Relaxed point defects in Ti3Ni5 (P4/mmm)

Each is one defect in a periodic cell, named by the atoms that it adds and removes. Nearby atoms may have rearranged, and its site needn't be the most stable one. Unless it was free, the lattice is the bulk crystal's, which may come from another functional.

One interstitial He atom (HeNi20Ti12), relaxed in r2SCAN with the lattice free:
33
Lattice="6.074 0 0 6.074 6.297 0 -15.185 -15.7424 10.5951" pbc="T T T"
Ti 0.064 -0.003 0.004
Ti 2.973 -0.003 0.004
Ni 1.518 -1.722 1.298
Ni 4.555 -1.404 1.294
Ni 4.555 1.404 1.309
Ni 7.592 1.705 1.265
Ni -2.898 -3.168 2.593
Ni -0.139 -3.168 2.593
Ni 0.164 0.025 2.647
Ni 2.873 0.025 2.647
Ti 1.518 -4.544 3.703
Ti -1.518 -4.788 3.84
Ti 1.518 -1.631 3.8
Ti 4.555 -1.549 3.767
Ni -6.28 -6.551 5.298
Ni -2.831 -6.551 5.298
He -4.555 -5.405 5.298
Ni -0.093 -3.047 5.298
Ni 3.13 -3.047 5.298
Ti -4.555 -7.928 6.795
Ti -1.518 -7.846 6.828
Ti -1.518 -4.788 6.756
Ti 1.518 -4.544 6.892
Ni -5.91 -6.272 7.948
Ni -3.201 -6.272 7.948
Ni -8.972 -9.465 8.002
Ni -6.213 -9.465 8.002
Ni -7.592 -11.19 9.286
Ni -4.555 -10.889 9.33
Ni -4.555 -8.019 9.297
Ni -1.518 -7.701 9.301
Ti -12.084 -12.597 10.591
Ti -9.175 -12.597 10.591
